Relaxed structures: Ti(0001) on KCl(110) (rock salt structure)

The metal film is strained to fit the substrate, and the learned potential PET-MAD placed it. DFT then relaxed the substrate's upper half and the film's two nearest planes, with the rest of the film rigid.

The substrate's slab alone (16 Cl and 16 K atoms), relaxed in r2SCAN+rVV10:
32
Lattice="4.4089 6.2352 0 -13.2268 6.2352 0 0 0 27.6863" pbc="T T F"
K -2.206 3.114 5.544
K 2.203 3.114 5.544
Cl -11.02 6.231 5.5
Cl -6.611 6.231 5.5
Cl -2.202 6.231 5.5
Cl 2.207 6.231 5.5
K -6.615 9.35 5.544
K -2.206 9.35 5.544
K 0 0 7.645
Cl -4.409 3.118 7.645
Cl 0 3.118 7.645
K -8.818 6.235 7.645
K -4.409 6.235 7.645
K 0 6.235 7.645
Cl -8.818 9.353 7.645
Cl -4.409 9.353 7.645
K -6.613 3.12 9.938
K -2.191 3.118 9.946
Cl -11.023 6.216 9.872
Cl -6.602 6.228 9.886
Cl -2.211 6.237 9.909
Cl 2.199 6.228 9.913
K -11.026 9.334 9.886
K -6.587 9.338 9.903
K -8.814 6.233 11.96
K -4.423 6.246 12.002
K -0.012 6.242 12
Cl -8.796 9.299 11.998
K -8.8 12.421 11.967
Cl -4.401 3.123 12.06
Cl 0.056 3.108 12.067
Cl -4.415 9.357 12.064

The strained film alone (60 Ti atoms), relaxed in r2SCAN+rVV10:
60
Lattice="4.4089 6.2352 0 -13.2268 6.2352 0 0 0 27.6863" pbc="T T F"
Ti -4.623 2.954 15.203
Ti 0.386 3.376 15.212
Ti -2.257 4.606 15.242
Ti 2.727 5.021 15.234
Ti -7.557 7.119 15.236
Ti -5.232 8.776 15.211
Ti -1.966 1.71 15.267
Ti -7.271 4.189 15.261
Ti -9.91 5.437 15.253
Ti -4.912 5.847 15.281
Ti 0.08 6.287 15.275
Ti -12.56 6.702 15.251
Ti -2.565 7.527 15.255
Ti -10.216 8.358 15.253
Ti -7.855 10.016 15.255
Ti 1.31 2.036 17.416
Ti -1.297 3.28 17.424
Ti -3.961 4.495 17.421
Ti 1.037 4.925 17.418
Ti -6.63 5.771 17.423
Ti -1.636 6.172 17.424
Ti 3.374 6.582 17.42
Ti -9.251 7.015 17.418
Ti -4.263 7.449 17.418
Ti 0.723 7.871 17.414
Ti -6.89 8.673 17.414
Ti -1.873 9.093 17.413
Ti -9.547 9.924 17.422
Ti -4.559 10.319 17.419
Ti -7.199 11.596 17.422
Ti -1.939 1.652 19.84
Ti -4.584 2.899 19.84
Ti 0.413 3.314 19.84
Ti -7.229 4.146 19.84
Ti -2.233 4.562 19.84
Ti 2.764 4.977 19.84
Ti -9.875 5.393 19.84
Ti -4.878 5.809 19.84
Ti 0.119 6.224 19.84
Ti -12.52 6.64 19.84
Ti -7.523 7.056 19.84
Ti -2.526 7.471 19.84
Ti -10.169 8.303 19.84
Ti -5.172 8.718 19.84
Ti -7.817 9.965 19.84
Ti -1.253 3.176 22.154
Ti -3.898 4.423 22.154
Ti 1.099 4.839 22.154
Ti -6.544 5.67 22.154
Ti -1.547 6.086 22.154
Ti 3.45 6.501 22.154
Ti -9.189 6.917 22.154
Ti -4.192 7.333 22.154
Ti 0.805 7.748 22.154
Ti -11.834 8.164 22.154
Ti -6.838 8.58 22.154
Ti -1.841 8.995 22.154
Ti -9.483 9.827 22.154
Ti -4.486 10.242 22.154
Ti -7.131 11.489 22.154

The substrate's slab alone (16 Cl and 16 K atoms), relaxed in r2SCAN+rVV10:
32
Lattice="4.4089 6.2352 0 -13.2268 6.2352 0 0 0 27.6863" pbc="T T F"
K -2.206 3.114 5.544
K 2.203 3.114 5.544
Cl -11.02 6.231 5.5
Cl -6.611 6.231 5.5
Cl -2.202 6.231 5.5
Cl 2.207 6.231 5.5
K -6.615 9.35 5.544
K -2.206 9.35 5.544
K 0 0 7.645
Cl -4.409 3.118 7.645
Cl 0 3.118 7.645
K -8.818 6.235 7.645
K -4.409 6.235 7.645
K 0 6.235 7.645
Cl -8.818 9.353 7.645
Cl -4.409 9.353 7.645
K -6.613 3.118 9.85
K -2.204 3.118 9.85
K 2.204 3.118 9.85
Cl -11.022 6.235 9.85
Cl -6.613 6.235 9.85
Cl -2.204 6.235 9.85
Cl 2.204 6.235 9.85
K -6.613 9.353 9.85
K 0.001 0 11.95
K -8.817 6.235 11.95
K -4.408 6.235 11.95
K 0.001 6.235 11.95
Cl -4.411 3.113 11.988
Cl -0.002 3.113 11.988
Cl -8.82 9.348 11.988
Cl -4.411 9.348 11.988

The strained film alone (60 Ti atoms), relaxed in r2SCAN+rVV10:
60
Lattice="4.4089 6.2352 0 -13.2268 6.2352 0 0 0 27.6863" pbc="T T F"
Ti -1.795 1.551 14.276
Ti -4.441 2.798 14.276
Ti 0.556 3.214 14.276
Ti -7.086 4.045 14.276
Ti -2.089 4.461 14.276
Ti 2.908 4.876 14.276
Ti -9.731 5.292 14.276
Ti -4.734 5.708 14.276
Ti 0.262 6.123 14.276
Ti -12.377 6.539 14.276
Ti -7.38 6.955 14.276
Ti -2.383 7.37 14.276
Ti -10.025 8.202 14.276
Ti -5.028 8.617 14.276
Ti -7.674 9.864 14.276
Ti -1.127 3.105 16.467
Ti -3.773 4.352 16.467
Ti 1.224 4.768 16.467
Ti -6.418 5.6 16.467
Ti -1.421 6.015 16.467
Ti 3.576 6.431 16.467
Ti -9.063 6.847 16.467
Ti -4.067 7.262 16.467
Ti 0.93 7.678 16.467
Ti -11.709 8.094 16.467
Ti -6.712 8.509 16.467
Ti -1.715 8.925 16.467
Ti -9.357 9.756 16.467
Ti -4.36 10.172 16.467
Ti -7.006 11.419 16.467
Ti -1.788 1.553 18.893
Ti -4.434 2.8 18.893
Ti 0.563 3.216 18.893
Ti -7.079 4.047 18.893
Ti -2.082 4.463 18.893
Ti 2.914 4.878 18.893
Ti -9.725 5.294 18.893
Ti -4.728 5.71 18.893
Ti 0.269 6.125 18.893
Ti -12.37 6.541 18.893
Ti -7.373 6.957 18.893
Ti -2.376 7.373 18.893
Ti -10.018 8.204 18.893
Ti -5.022 8.62 18.893
Ti -7.667 9.867 18.893
Ti -1.103 3.077 21.206
Ti -3.748 4.324 21.206
Ti 1.249 4.74 21.206
Ti -6.393 5.571 21.206
Ti -1.397 5.987 21.206
Ti 3.6 6.403 21.206
Ti -9.039 6.818 21.206
Ti -4.042 7.234 21.206
Ti 0.955 7.65 21.206
Ti -11.684 8.065 21.206
Ti -6.687 8.481 21.206
Ti -1.691 8.897 21.206
Ti -9.333 9.728 21.206
Ti -4.336 10.144 21.206
Ti -6.981 11.391 21.206
